Relaxed structures: InGa2Se3

In InGa2Se3, a fraction x of the Ga atoms was replaced by Al. Every composition used one cell of 12 atoms with 4 of these sites, and the atoms and the lattice relaxed.

InGa2Se3 (C2/m), relaxed in HSE06+D3 (VASP):
{"group": "C2/m", "cell": {"a": 17.154, "b": 3.833, "c": 10.159, "beta": 105.95}, "sites": [["Ga", "4i", 0.0643, 0.5, 0.0905], ["Ga", "4i", 0.2475, 0, 0.2897], ["In", "4i", 0.1408, 0, 0.4287], ["Se", "4i", 0.0384, 0.5, 0.319], ["Se", "4i", 0.1512, 0, 0.0611], ["Se", "4i", 0.1598, 0, 0.6951]]}

In2AlGa3Se6 (Cm), relaxed in rev-vdW-DF2 (VASP):
{"group": "Cm", "cell": {"a": 16.807, "b": 3.873, "c": 10.125, "beta": 104.67}, "sites": [["Al", "2a", 0.2471, 0.5, 0.7216], ["Ga", "2a", 0.0644, 0.5, 0.0897], ["Ga", "2a", 0.2524, 0, 0.2847], ["Ga", "2a", 0.4362, 0, 0.9065], ["In", "2a", 0.143, 0, 0.428], ["In", "2a", 0.3553, 0.5, 0.5712], ["Se", "2a", 0.0364, 0.5, 0.3214], ["Se", "2a", 0.154, 0, 0.6987], ["Se", "2a", 0.1543, 0, 0.0558], ["Se", "2a", 0.3459, 0.5, 0.9433], ["Se", "2a", 0.3474, 0.5, 0.3022], ["Se", "2a", 0.4637, 0, 0.6767]]}

In2AlGa3Se6 (Cm), relaxed in r2SCAN+D3(BJ) (VASP):
{"group": "Cm", "cell": {"a": 16.931, "b": 3.835, "c": 10.141, "beta": 105.98}, "sites": [["Al", "2a", 0.2482, 0.5, 0.7198], ["Ga", "2a", 0.0644, 0.5, 0.0893], ["Ga", "2a", 0.251, 0, 0.2868], ["Ga", "2a", 0.4363, 0, 0.9068], ["In", "2a", 0.1436, 0, 0.4262], ["In", "2a", 0.3548, 0.5, 0.573], ["Se", "2a", 0.0383, 0.5, 0.318], ["Se", "2a", 0.1523, 0, 0.0586], ["Se", "2a", 0.1567, 0, 0.6948], ["Se", "2a", 0.3443, 0.5, 0.3058], ["Se", "2a", 0.348, 0.5, 0.9407], ["Se", "2a", 0.462, 0, 0.6802]]}

InAlGaSe3 (Cm), relaxed in HSE06+D3 (VASP):
{"group": "Cm", "cell": {"a": 17.177, "b": 3.828, "c": 10.195, "beta": 106.32}, "sites": [["Al", "2a", 0.0669, 0.5, 0.0946], ["Al", "2a", 0.249, 0.5, 0.7171], ["Ga", "2a", 0.2507, 0, 0.2882], ["Ga", "2a", 0.4366, 0, 0.9086], ["In", "2a", 0.1452, 0, 0.428], ["In", "2a", 0.3547, 0.5, 0.5723], ["Se", "2a", 0.041, 0.5, 0.3174], ["Se", "2a", 0.1498, 0, 0.0606], ["Se", "2a", 0.1577, 0, 0.6927], ["Se", "2a", 0.3423, 0.5, 0.3052], ["Se", "2a", 0.347, 0.5, 0.9367], ["Se", "2a", 0.4591, 0, 0.6787]]}

InAlGaSe3 (Cm), relaxed in rev-vdW-DF2 (VASP):
{"group": "Cm", "cell": {"a": 16.817, "b": 3.866, "c": 10.123, "beta": 104.25}, "sites": [["Al", "2a", 0.0672, 0.5, 0.0939], ["Al", "2a", 0.2463, 0.5, 0.7213], ["Ga", "2a", 0.2535, 0, 0.2855], ["Ga", "2a", 0.4371, 0, 0.9088], ["In", "2a", 0.144, 0, 0.4294], ["In", "2a", 0.3552, 0.5, 0.5711], ["Se", "2a", 0.0372, 0.5, 0.3197], ["Se", "2a", 0.1526, 0, 0.6979], ["Se", "2a", 0.1531, 0, 0.0565], ["Se", "2a", 0.3438, 0.5, 0.9408], ["Se", "2a", 0.3476, 0.5, 0.3004], ["Se", "2a", 0.4625, 0, 0.6746]]}

InAlGaSe3 (Cm), relaxed in r2SCAN+D3(BJ) (VASP):
{"group": "Cm", "cell": {"a": 16.946, "b": 3.832, "c": 10.139, "beta": 105.53}, "sites": [["Al", "2a", 0.0672, 0.5, 0.0939], ["Al", "2a", 0.2474, 0.5, 0.7193], ["Ga", "2a", 0.2521, 0, 0.2872], ["Ga", "2a", 0.4371, 0, 0.9092], ["In", "2a", 0.1448, 0, 0.4276], ["In", "2a", 0.3547, 0.5, 0.5728], ["Se", "2a", 0.0392, 0.5, 0.3171], ["Se", "2a", 0.1513, 0, 0.0591], ["Se", "2a", 0.1554, 0, 0.6939], ["Se", "2a", 0.3445, 0.5, 0.3039], ["Se", "2a", 0.3459, 0.5, 0.9381], ["Se", "2a", 0.4606, 0, 0.6779]]}

In2Al3GaSe6 (Cm), relaxed in rev-vdW-DF2 (VASP):
{"group": "Cm", "cell": {"a": 16.901, "b": 3.863, "c": 10.169, "beta": 105.27}, "sites": [["Al", "2a", 0.0669, 0.5, 0.0973], ["Al", "2a", 0.2441, 0.5, 0.7231], ["Al", "2a", 0.2559, 0, 0.2774], ["Ga", "2a", 0.4371, 0, 0.9089], ["In", "2a", 0.1491, 0, 0.4279], ["In", "2a", 0.3518, 0.5, 0.5737], ["Se", "2a", 0.0389, 0.5, 0.3203], ["Se", "2a", 0.1511, 0, 0.6949], ["Se", "2a", 0.1525, 0, 0.057], ["Se", "2a", 0.3446, 0.5, 0.9416], ["Se", "2a", 0.3475, 0.5, 0.3023], ["Se", "2a", 0.4604, 0, 0.6756]]}

In2Al3GaSe6 (Cm), relaxed in r2SCAN+D3(BJ) (VASP):
{"group": "Cm", "cell": {"a": 17.004, "b": 3.832, "c": 10.192, "beta": 106.47}, "sites": [["Al", "2a", 0.067, 0.5, 0.0969], ["Al", "2a", 0.2451, 0.5, 0.7207], ["Al", "2a", 0.2549, 0, 0.2794], ["Ga", "2a", 0.4367, 0, 0.9094], ["In", "2a", 0.1496, 0, 0.4262], ["In", "2a", 0.3514, 0.5, 0.5753], ["Se", "2a", 0.0408, 0.5, 0.3173], ["Se", "2a", 0.151, 0, 0.0595], ["Se", "2a", 0.1537, 0, 0.6911], ["Se", "2a", 0.345, 0.5, 0.3061], ["Se", "2a", 0.3462, 0.5, 0.9388], ["Se", "2a", 0.4586, 0, 0.6792]]}

InAl2Se3 (C2/m), relaxed in HSE06+D3 (VASP):
{"group": "C2/m", "cell": {"a": 17.326, "b": 3.823, "c": 10.279, "beta": 106.93}, "sites": [["Al", "4i", 0.0664, 0.5, 0.0961], ["Al", "4i", 0.2467, 0.5, 0.7175], ["In", "4i", 0.1493, 0, 0.4267], ["Se", "4i", 0.0437, 0.5, 0.3191], ["Se", "4i", 0.1516, 0, 0.0645], ["Se", "4i", 0.157, 0, 0.6914]]}

InAl2Se3 (C2/m), relaxed in rev-vdW-DF2 (VASP):
{"group": "C2/m", "cell": {"a": 16.908, "b": 3.854, "c": 10.155, "beta": 104.49}, "sites": [["Al", "4i", 0.0663, 0.5, 0.0958], ["Al", "4i", 0.2432, 0.5, 0.7225], ["In", "4i", 0.149, 0, 0.4283], ["Se", "4i", 0.0403, 0.5, 0.3234], ["Se", "4i", 0.1511, 0, 0.6974], ["Se", "4i", 0.1551, 0, 0.0599]]}

InAl2Se3 (C2/m), relaxed in r2SCAN+D3(BJ) (VASP):
{"group": "C2/m", "cell": {"a": 17.022, "b": 3.827, "c": 10.182, "beta": 105.71}, "sites": [["Al", "4i", 0.0666, 0.5, 0.0957], ["Al", "4i", 0.2443, 0.5, 0.7203], ["In", "4i", 0.1495, 0, 0.4267], ["Se", "4i", 0.0422, 0.5, 0.3205], ["Se", "4i", 0.1536, 0, 0.0627], ["Se", "4i", 0.1538, 0, 0.6935]]}
